Crystal record: Y4RuCo (I422)

This crystal was derived from Sc4RuCo (I422; itself a constructed crystal) by replacing Sc by Y.

Method
The DFT code relaxed the cell in r2SCAN, with the DFT code's soft PAW datasets, plane waves to 500 eV, Gaussian smearing of 0.1 eV. A copy was also relaxed with the hybrid HSE06, PBEsol and the machine-learned potential PET-OMat-S.

Computing times, on virtual CPUs of a shared AMD EPYC server
Method | k-points | One run
r2SCAN | 9×9×9 | 81 s on 1 CPU
PBEsol | 9×9×9 | 46 s on 1 CPU
r2SCAN+rVV10 | 9×9×9 | 64 s on 1 CPU
HSE06 | 7×7×7 | 71 s on 6 CPUs
HSE03 | 7×7×7 | 60 s on 6 CPUs
PET-OMat-S | n/a | under 1 s on 1 CPU
PBEsol+DMFT (w2dynamics) | 8×8×8 | not given
One run is the wall time to compute the 6-atom cell from scratch, at fixed geometry with those k-points, plus any analysis of its bands, orbitals and charges, which differs between methods. DMFT's k-points and times are for primitive cells, which can have fewer atoms, and one run covers its bands and all the iterations of its loop.

The properties listed below are for a state with no moment on Co. HSE06 tends to make a metal's bands too wide and its moments too large, so a GGA is often nearer to measurement. The density of states is a broadened average over interpolated bands, and can be 20% or more from the value at the Fermi level itself.

Structure
The crystal is tetragonal, I422 (No. 97), with a = 6.782 Å, c = 6.242 Å. Its sites are Y 8j (0.317, 0.183, 1/4); Co 2a (0, 0, 0); Ru 2b (0, 0, 1/2).

Properties
Property | r2SCAN | HSE06 | PBEsol | PET-OMat-S
Formation energy (eV/atom) | −0.147 | −0.134 | −0.181 | −0.215
Volume per atom (Å³) | 23.92 | 23.92 | 22.90 | 23.88
Bulk modulus (GPa) | n/a | n/a | 76 | 68
Density of states at E_F (states/eV per atom) | 1.05 | 0.85 | 1.16 | n/a
Shear modulus (GPa) | n/a | n/a | 13 | 14
Highest phonon at Γ (cm⁻¹) | 182 | 186 | 183 | 165

It has no band gap in r2SCAN, and the states at the Fermi level are mainly Y d. It has none in HSE06 or HSE03 either. Dynamical mean-field theory (PBEsol+DMFT in w2dynamics; U = 7.3 eV and J = 0.88 eV on Co d; U = 4.7 eV and J = 0.62 eV on Ru d) describes the paramagnet at 600 K. Such results depend on U and J. The paramagnet is a Fermi liquid. It has a mass enhancement of 1.1 and no large unscreened d moment.

Stability
At 0 K, r2SCAN finds no imaginary vibration at the zone centre, though HSE06 finds almost no stiffness against one strain.